Relaxed point defects in AgHf2In5B8O24 (P-1)

Each is one defect in a periodic cell, named by the atoms that it adds and removes. Nearby atoms may have rearranged, and its site needn't be the most stable one. Unless it was free, the lattice is the bulk crystal's, which may come from another functional.

One O vacancy (Ag2B16Hf4In10O47), relaxed in r2SCAN:
79
Lattice="0.0169 6.2668 -7.3974 -6.129 7.5323 0.0231 9.1636 -5.0016 14.7828" pbc="T T T"
In -3.047 10.04 -7.357
O -3.363 11.104 -5.539
O 1.034 4.857 -4.544
O -2.032 8.679 -4.496
In 0.012 3.168 -3.695
In -3.024 6.936 -3.695
O -1.175 6.171 -2.915
O -4.195 9.996 -2.937
O 1.715 6.294 -1.972
B 2.632 5.32 -1.895
O -0.302 4.269 -1.753
B -1.164 5.349 -1.826
O -3.317 8.08 -1.791
B -0.425 9.134 -1.846
B -4.189 9.165 -1.835
O -0.638 8.198 -0.883
O 1.126 1.902 -0.808
O 2.627 4.44 -0.789
O -2.059 5.58 -0.785
Hf 0.757 3.726 0.012
In 4.588 3.758 0.014
Hf -2.32 7.531 0.027
Ag 1.528 7.538 0.063
O -1.119 3.094 0.799
O 0.346 5.551 0.801
O -4.061 6.87 0.848
O -2.561 9.491 0.817
O 1.83 3.266 1.786
B -4.213 5.961 1.849
O -1.257 7.015 1.805
O -0.191 1.235 1.941
B -1.102 2.202 1.896
B 2.689 2.183 1.852
O 4.299 4.801 1.869
B -0.416 5.902 1.861
O 2.704 1.342 2.923
O 5.593 2.385 2.928
O 2.555 6.098 2.871
O -0.4 5.108 2.989
In 0.746 0.64 3.679
In 4.584 0.626 3.708
In -2.308 4.412 3.714
In 1.523 4.397 3.715
In 2.369 8.116 3.864
O 3.451 3.684 4.425
O -2.553 6.405 4.538
O 0.316 7.419 4.511
O 0.493 2.698 4.556
O 4.311 1.784 5.622
B 3.47 2.891 5.553
O -1.229 4.017 5.57
B 0.334 6.593 5.59
O 1.226 5.533 5.661
O 7.106 1.966 6.526
O 5.606 -0.701 6.638
O 2.697 3.237 6.61
O 4.122 5.705 6.578
Hf 5.377 1.282 7.401
Hf 2.239 5.001 7.462
O 5.091 3.226 8.206
O 1.925 6.881 8.192
O 3.708 0.618 8.326
O 0.419 4.314 8.259
B 7.272 -0.317 9.227
O 6.427 0.786 9.186
O 3.358 4.545 9.19
B 3.482 -0.324 9.28
B 4.216 3.458 9.268
B 0.433 3.453 9.394
O 1.376 2.511 9.504
O 7.249 -1.141 10.341
O 4.246 2.64 10.354
In 5.344 -1.858 11.102
O 5.023 0.21 11.909
O 1.988 4.042 11.944
B 7.215 -3.357 12.941
O 6.359 -2.255 12.966
B 4.168 0.363 12.957
Ag 3.105 2.054 13.837
